Relaxed structures from a DFT study of interstitial H near the interface of Si3N4 on Si(111)

They can include metastable forms and reference structures, such as a clean host or a free molecule. Learned potentials proposed many of the starting structures, and made any amorphous part.

A periodic cell (H51N166Si344, charge -1), relaxed in HSE06:
561
Lattice="11.5491 13.3358 0 -11.5491 13.3358 0 -0.9832 0.6514 26.3475" pbc="T T T"
Si 1.611 3.389 0.5
Si -4.111 6.503 0.454
Si -0.404 6.677 0.471
Si 1.615 16.722 0.491
Si -4.11 19.838 0.455
Si -0.399 20.019 0.465
Si 3.612 6.919 0.586
Si 3.616 20.258 0.561
Si -5.869 10.208 0.717
Si 1.785 10.18 0.656
Si 5.691 10.203 0.712
Si -0.323 13.65 0.725
Si 11.221 13.651 0.722
Si -6.262 16.936 0.701
Si 5.284 16.934 0.698
Si 1.783 23.519 0.651
Si -8.061 13.527 0.771
Si 3.49 13.521 0.764
Si -2.231 10.237 0.929
Si -2.225 23.569 0.924
Si -2.204 3.383 0.997
Si -2.2 16.724 0.998
Si -4.063 13.519 1.146
Si 7.487 13.518 1.141
Si 1.644 5.685 1.196
Si -0.233 8.999 1.235
Si 1.65 19.021 1.182
Si -0.228 22.334 1.252
Si 7.481 8.848 1.388
Si -4.075 8.851 1.386
Si -7.866 9.099 1.453
Si 3.688 9.101 1.457
Si -9.975 12.398 1.488
Si -6.085 12.406 1.55
Si 1.577 12.396 1.49
Si 5.467 12.402 1.543
Si -6.097 19.096 1.532
Si 5.449 19.097 1.522
Si -2.219 5.662 1.597
Si -8.056 15.723 1.567
Si 3.493 15.718 1.564
Si -4.282 15.812 1.605
Si 7.265 15.81 1.603
Si -2.214 19.001 1.594
Si -0.222 2.41 1.716
Si -0.219 15.748 1.714
Si -2.115 12.425 1.796
Si 9.434 12.422 1.791
Si 1.673 5.689 3.671
Si -0.223 9.012 3.701
Si 1.674 19.025 3.665
Si -0.221 22.349 3.709
Si -4.099 8.981 3.787
Si 7.453 8.979 3.789
Si 3.64 9.054 3.815
Si 3.636 22.389 3.812
Si -2.195 5.713 3.931
Si -9.917 12.397 3.857
Si -6.063 12.412 3.888
Si 1.633 12.397 3.86
Si 5.488 12.41 3.883
Si -7.987 15.726 3.911
Si 3.56 15.724 3.909
Si -4.157 15.755 3.942
Si 7.39 15.755 3.94
Si -2.192 19.049 3.931
Si -6.03 19.082 3.892
Si 5.514 19.084 3.885
Si -0.241 2.382 4.023
Si -0.24 15.718 4.023
Si -2.119 12.392 4.076
Si 9.43 12.39 4.072
Si 1.694 7.907 4.531
Si 1.695 21.24 4.534
Si 3.573 4.619 4.633
Si -2.145 7.952 4.616
Si -4.124 11.249 4.593
Si 7.428 11.248 4.591
Si -7.976 11.273 4.607
Si 3.576 11.274 4.607
Si 3.571 17.955 4.632
Si -2.144 21.287 4.618
Si -0.228 4.629 4.652
Si -6.022 7.956 4.672
Si 5.53 7.955 4.676
Si -0.212 11.206 4.677
Si -9.873 14.593 4.74
Si -6.058 14.626 4.71
Si -2.212 14.64 4.748
Si 1.675 14.593 4.742
Si 5.49 14.624 4.706
Si 9.336 14.639 4.742
Si -4.124 17.96 4.716
Si -0.226 17.965 4.653
Si 7.421 17.961 4.711
Si -0.211 24.544 4.678
Si 1.695 7.908 6.922
Si -7.961 11.276 6.949
Si 3.594 11.276 6.948
Si 1.693 21.243 6.928
Si -0.254 4.606 7.015
Si -2.17 7.941 6.978
Si -6.035 7.955 7.023
Si 5.519 7.953 7.026
Si -4.138 11.279 6.965
Si -0.233 11.27 7.015
Si 7.416 11.277 6.964
Si -7.958 17.933 7.018
Si -0.253 17.943 7.02
Si 3.588 17.935 7.02
Si -2.167 21.276 6.982
Si -0.23 24.606 7.016
Si -4.107 4.614 7.052
Si -9.869 14.606 7.084
Si -6.035 14.624 7.059
Si -2.209 14.618 7.095
Si 1.679 14.608 7.087
Si 5.513 14.624 7.055
Si 9.341 14.616 7.087
Si -4.103 17.949 7.058
Si -0.232 6.825 7.75
Si 1.694 10.144 7.706
Si -2.197 10.177 7.7
Si -2.191 23.512 7.703
Si 1.692 23.477 7.715
Si 1.658 3.508 7.846
Si -4.112 6.841 7.783
Si 3.607 6.806 7.793
Si -6.053 10.188 7.789
Si 5.503 10.186 7.79
Si -11.807 13.511 7.836
Si -7.937 13.47 7.797
Si -0.259 13.511 7.839
Si 3.612 13.47 7.795
Si 3.605 20.145 7.8
Si -4.108 20.175 7.789
Si -0.232 20.161 7.759
Si -2.187 3.495 7.857
Si -4.139 13.487 7.865
Si 7.411 13.488 7.857
Si -6.014 16.847 7.864
Si -2.185 16.832 7.869
Si 1.657 16.845 7.854
Si 5.532 16.847 7.861
Si -2.202 10.181 10.02
Si 1.694 10.177 10.025
Si -2.191 23.516 10.023
Si 1.69 23.512 10.039
Si -4.137 6.826 10.128
Si -0.233 6.813 10.094
Si -7.917 13.462 10.13
Si 3.631 13.461 10.127
Si -0.232 20.15 10.107
Si -4.13 20.159 10.137
Si -2.202 3.469 10.232
Si 1.647 3.513 10.221
Si 3.627 6.775 10.159
Si -6.06 10.19 10.15
Si 5.501 10.186 10.15
Si -11.8 13.55 10.207
Si -0.253 13.547 10.209
Si 7.405 13.482 10.249
Si -2.2 16.806 10.247
Si 1.644 16.85 10.232
Si 5.567 16.844 10.247
Si 3.624 20.118 10.169
Si -4.147 13.48 10.26
Si -5.977 16.843 10.251
Si -0.252 9.078 10.683
Si -0.25 22.411 10.712
Si -2.195 5.731 10.849
Si 3.565 9.016 10.813
Si -4.11 9.067 10.813
Si -7.935 15.693 10.835
Si 3.612 15.691 10.835
Si -4.092 22.4 10.817
Si 3.56 22.358 10.836
Si -9.853 12.392 10.875
Si -2.172 12.364 10.883
Si 1.696 12.39 10.87
Si 9.379 12.367 10.877
Si -2.19 19.069 10.872
Si 1.683 5.748 11.001
Si 1.683 19.088 11.013
Si -0.276 2.438 11.118
Si -6.074 12.36 11.111
Si 5.481 12.361 11.098
Si -0.275 15.769 11.131
Si -5.997 19.058 11.107
Si 5.549 19.06 11.106
Si -4.099 15.678 11.171
Si 7.448 15.68 11.159
Si -0.286 9.079 12.963
Si -0.281 22.417 13.001
Si 3.478 9.033 13.12
Si -4.17 9.086 13.124
Si -7.936 15.689 13.133
Si 3.606 15.686 13.133
Si -4.139 22.417 13.13
Si -2.206 5.794 13.163
Si -2.166 12.338 13.206
Si 9.384 12.345 13.199
Si 1.675 12.443 13.206
Si -9.877 12.454 13.212
Si -2.194 19.132 13.192
Si 3.47 22.382 13.151
Si 1.766 5.792 13.386
Si 1.77 19.139 13.402
Si -6.148 12.319 13.549
Si 5.412 12.323 13.529
Si -0.297 2.57 13.556
Si 7.47 15.638 13.636
Si -0.298 15.891 13.573
Si -5.951 19.072 13.555
Si 5.592 19.074 13.553
Si -4.073 15.631 13.651
Si -2.202 8.044 13.812
Si -0.197 11.244 13.882
Si -2.181 21.375 13.871
Si -0.197 24.592 13.886
Si -6.118 8.099 14
Si 1.52 8.054 14.026
Si 5.45 8.101 13.971
Si -4.099 11.243 14.006
Si 7.456 11.246 13.998
Si -9.875 14.706 14.029
Si 1.675 14.692 14.037
Si 3.416 11.112 14.129
Si -7.903 17.817 14.089
Si 3.644 17.816 14.085
Si 1.524 21.4 14.074
Si -0.271 5.034 14.191
Si -8.159 11.121 14.174
Si -0.254 18.363 14.21
Si -3.918 4.65 14.329
Si -2.012 14.378 14.324
Si 9.536 14.399 14.293
Si -6.222 14.549 14.346
Si 5.326 14.55 14.337
Si -3.911 17.984 14.343
N -1.907 8.223 15.519
H -3.918 11.039 15.474
H 7.639 11.055 15.468
N -6.149 8.731 15.611
N 5.455 8.766 15.569
N 0.16 11.208 15.614
N -1.875 21.552 15.589
N 0.148 24.562 15.623
N 1.019 8.435 15.721
N -9.575 14.783 15.733
N 1.973 14.77 15.742
N -8.006 17.213 15.691
N 3.536 17.213 15.687
N -0.574 5.877 15.784
N 3.048 10.438 15.759
N -8.547 10.453 15.811
H -4.43 15.472 15.808
H 7.107 15.48 15.801
N -0.547 19.205 15.817
N 1.031 21.771 15.79
H -2.22 9.107 15.904
N -1.708 13.543 15.872
N 9.846 13.585 15.853
N -3.462 4.795 16.017
N -3.452 18.137 16.033
H -2.184 22.444 15.96
H 6.23 8.445 16.142
N -6.754 14.567 16.071
N 4.797 14.573 16.064
H -5.371 8.425 16.189
Si -0.464 7.633 16.251
Si 1.374 10.098 16.255
Si -8.19 15.576 16.311
Si 3.355 15.575 16.308
Si -0.427 20.951 16.31
Si 1.33 23.446 16.318
H -10.01 14.126 16.382
H 1.546 14.103 16.389
Si -1.848 5.034 16.64
Si -7.234 9.585 16.634
Si 4.359 9.589 16.601
Si -1.831 18.34 16.644
H -0.288 3.233 16.695
Si -0.59 12.346 16.678
H -0.294 16.518 16.686
Si -0.582 25.736 16.659
N -4.385 15.585 16.817
N 7.172 15.582 16.811
N -1.267 3.421 16.869
N -1.27 16.721 16.857
Si -2.769 13.327 17.234
Si 8.773 13.38 17.203
N -4.498 13.011 17.287
N 7.056 13.022 17.275
Si -4.438 17.274 17.266
Si 7.112 17.277 17.258
Si -7.512 17.725 17.284
Si 4.034 17.728 17.277
Si -5.589 14.484 17.386
Si 5.955 14.49 17.38
H 3.326 7.62 17.482
H -3.401 7.934 17.518
N 5.638 17.946 17.501
N -5.908 17.951 17.504
H 3.26 20.963 17.518
H -3.353 21.229 17.548
H -8.032 12.436 17.58
H 3.534 12.439 17.604
H 2.025 5.5 17.673
N 3.794 8.479 17.748
N -6.327 10.585 17.686
N 5.243 10.598 17.668
N -1.868 11.894 17.715
N 0.669 12.984 17.722
N -10.897 13.061 17.725
H 2.005 18.768 17.673
N -1.874 25.26 17.671
N 3.687 21.843 17.793
N -0.756 8.195 17.932
N -8.278 16.205 17.89
N 3.275 16.211 17.886
N 1.152 10.313 17.963
Si 6.632 11.518 18.047
N 2.945 18.866 18.036
N -0.7 21.499 18.04
N 0.993 23.743 18.017
N 2.962 5.52 18.051
N -2.032 5.858 18.139
Si -4.924 11.508 18.069
H 0.294 13.771 18.246
H -11.247 13.887 18.202
N -1.966 19.154 18.156
Si -1.899 2.735 18.294
H 1.56 7.755 18.344
Si -1.906 16.044 18.29
Si -2.286 7.508 18.357
N -2.167 14.374 18.449
N 9.399 14.393 18.436
Si -2.261 20.778 18.402
N 7.869 10.372 18.537
N -8.333 12.161 18.508
N 3.239 12.165 18.534
N -3.373 3.625 18.642
N -3.699 10.385 18.558
N -3.368 16.959 18.644
Si -9.995 11.942 18.708
Si 1.576 11.855 18.696
Si 0.665 8.851 18.751
H -1.595 5.412 18.936
H -1.498 18.703 18.933
N -6.411 14.773 19.019
N 5.136 14.766 19.014
Si 0.093 22.681 19.036
Si -2.294 24.566 19.145
H 0.13 3.562 19.175
Si -7.098 11.165 19.179
Si -2.268 11.183 19.22
Si 4.471 11.152 19.18
H 0.174 16.815 19.155
Si -7.089 8.394 19.308
Si 4.474 8.377 19.298
N -0.594 2.909 19.442
N -5.403 8.143 19.406
N -0.601 16.232 19.433
N -5.385 21.457 19.385
N -5.676 12.079 19.494
N 5.905 12.066 19.492
H 7.339 14.433 19.548
Si -7.773 15.894 19.454
Si 3.775 15.902 19.451
H -4.221 14.459 19.561
Si -4.167 9.278 19.714
Si 3.087 18.922 19.745
Si -4.175 22.597 19.685
Si 3.105 5.577 19.756
Si 8.696 14.019 19.942
H 1.75 14.863 19.943
H -9.922 15.145 19.922
N -3.062 7.793 19.988
Si -2.871 14.008 19.96
N -3.046 21.12 20.003
N -1.195 23.5 20.007
N -1.322 10.152 20.143
N 3.712 20.471 20.144
Si -3.758 4.193 20.175
N 3.745 7.123 20.152
Si -5.964 13.594 20.181
Si 5.565 13.575 20.172
Si -3.745 17.519 20.18
N -4.936 5.433 20.302
N -7.432 9.824 20.267
N 4.148 9.807 20.26
N 8.607 12.343 20.321
N -2.992 12.354 20.35
N -7.461 17.494 20.272
N 4.07 17.504 20.273
N -4.924 18.762 20.3
N 1.186 22.34 20.349
N 1.235 8.981 20.396
N 1.496 11.943 20.426
N -10.045 11.968 20.442
Si -4.693 7.035 20.486
N -9.106 15.332 20.498
N 2.466 15.326 20.494
N 1.537 19.448 20.538
Si -4.695 20.359 20.484
N 1.579 6.09 20.584
H -2.414 7.923 20.767
Si 2.211 21.032 20.827
H -2.437 21.222 20.82
N -2.265 4.534 20.938
Si 2.255 7.671 20.873
N -2.253 17.87 20.937
Si -1.178 3.169 21.014
Si -1.171 16.497 21.001
N 7.224 9.944 21.219
N -2.377 15.168 21.163
N 9.171 15.162 21.159
N -4.761 16.59 21.239
N 6.773 16.584 21.225
Si -6.027 17.758 21.225
Si 5.512 17.763 21.223
N -4.349 9.946 21.256
N 4.367 12.92 21.269
N -7.187 12.98 21.269
Si 1.279 10.473 21.353
Si 1.368 23.824 21.368
Si -8.785 12.523 21.617
Si 2.753 12.472 21.613
N -5 14.021 21.585
N 6.55 14.005 21.562
Si 7.756 11.556 21.714
N 0.325 3.924 21.797
Si -1.394 10.133 21.815
Si -3.799 11.554 21.751
N 0.336 17.255 21.789
Si -1.328 23.44 21.785
Si 0.666 5.582 21.924
Si 0.672 18.913 21.904
Si 3.752 9.647 22.032
Si -7.778 9.659 22.033
Si -3.935 15.308 21.979
Si 7.603 15.304 21.964
N -5.008 7.36 22.163
Si -9.472 15.31 22.209
Si 2.086 15.293 22.202
N -5.006 20.702 22.154
N -8.807 10.946 22.335
N 2.693 10.904 22.324
N 2.771 8.223 22.42
N 2.72 21.608 22.375
Si -2.115 5.051 22.527
N -0.842 6.223 22.53
N 0.112 10.444 22.549
Si -2.107 18.377 22.528
N -0.83 19.548 22.529
Si -4.947 22.328 22.541
N 0.157 23.769 22.519
Si -4.94 8.983 22.574
Si 5.488 13.134 22.566
Si -6.073 13.153 22.577
N -2.414 24.508 22.603
N -2.458 11.201 22.703
N -1.975 8.712 22.828
N -9.127 13.689 22.77
N 2.427 13.669 22.75
N -1.93 22.037 22.76
N -6.346 18.327 22.875
N 5.195 18.321 22.876
N 5.084 9.587 23.048
N -5.044 11.903 23.016
N 6.554 11.909 23.009
N -6.479 9.55 23.076
H 2.612 18.829 23.108
H 2.577 5.47 23.159
N -10.943 15.272 23.195
N 0.613 15.262 23.188
N -3.489 5.505 23.331
N 1.661 5.879 23.326
N -8.216 16.042 23.259
N 3.338 16.023 23.25
N -3.479 18.853 23.325
N 1.692 19.226 23.284
N -1.6 3.62 23.406
Si -5.083 6.114 23.393
N -1.59 16.958 23.413
Si -5.078 19.454 23.391
Si 0.097 3.537 23.498
Si 0.106 16.863 23.488
Si -1.081 7.491 23.666
N 7.807 15.243 23.663
N -3.735 15.251 23.678
Si -1.061 20.815 23.656
Si 1.964 7.541 23.8
Si 1.975 20.885 23.771
Si -2.64 23.261 23.787
Si -2.663 9.938 23.852
N -6.594 13.919 24.025
N 4.961 13.9 24.01
Si -8.255 14.425 24.031
Si 3.297 14.402 24.017
Si -7.144 17.196 24.005
Si 4.4 17.183 24.001
N -4.29 9.545 24.126
Si -5.624 10.667 24.077
Si 5.956 10.67 24.064
N 0.428 21.546 24.142
N -4.259 22.879 24.076
N 0.418 8.21 24.155
Si 0.174 9.947 24.188
Si 0.191 23.281 24.176
Si -2.428 2.672 24.583
Si -5.191 14.867 24.564
Si 6.356 14.857 24.555
Si -2.419 16.011 24.589
Si 0.596 15.05 24.894
Si -10.961 15.056 24.9
N -5.941 16.327 24.887
N 5.6 16.312 24.883
N -1.376 23.502 24.911
Si -3.19 5.696 25.01
H 3.888 7.98 24.986
N -1.379 10.173 24.968
H -9.524 11.193 24.963
H 2.022 11.186 24.964
Si -3.184 19.041 25.005
H 3.896 21.337 24.961
N -1.861 6.857 25.149
N -1.859 20.212 25.135
N 0.628 3.493 25.172
N -4.81 6.445 25.162
N 2.957 7.64 25.198
H -6.637 12.261 25.223
H 4.951 12.256 25.221
N 0.642 16.825 25.162
H -5.252 17.001 25.214
H 6.287 16.985 25.216
N -4.804 19.79 25.158
N 2.967 20.989 25.169
N -1.198 1.473 25.348
N 1.133 10.823 25.278
H -1.402 11.123 25.32
H -8.156 18.919 25.326
H 3.389 18.908 25.316
N 1.132 24.166 25.268
H -1.414 24.433 25.307
N -6.514 11.261 25.386
N 5.078 11.257 25.383
N -9.391 14.336 25.386
N 2.164 14.323 25.377
N -1.188 14.813 25.352
N -7.66 18.038 25.395
N 3.882 18.026 25.39
N -3.01 4.029 25.6
H -3.898 13.313 25.603
H 7.661 13.316 25.602
N -3.001 17.377 25.601
H -3.417 11.285 25.845
H 8.148 11.27 25.836
N -4.48 14.097 25.865
N 7.071 14.095 25.859
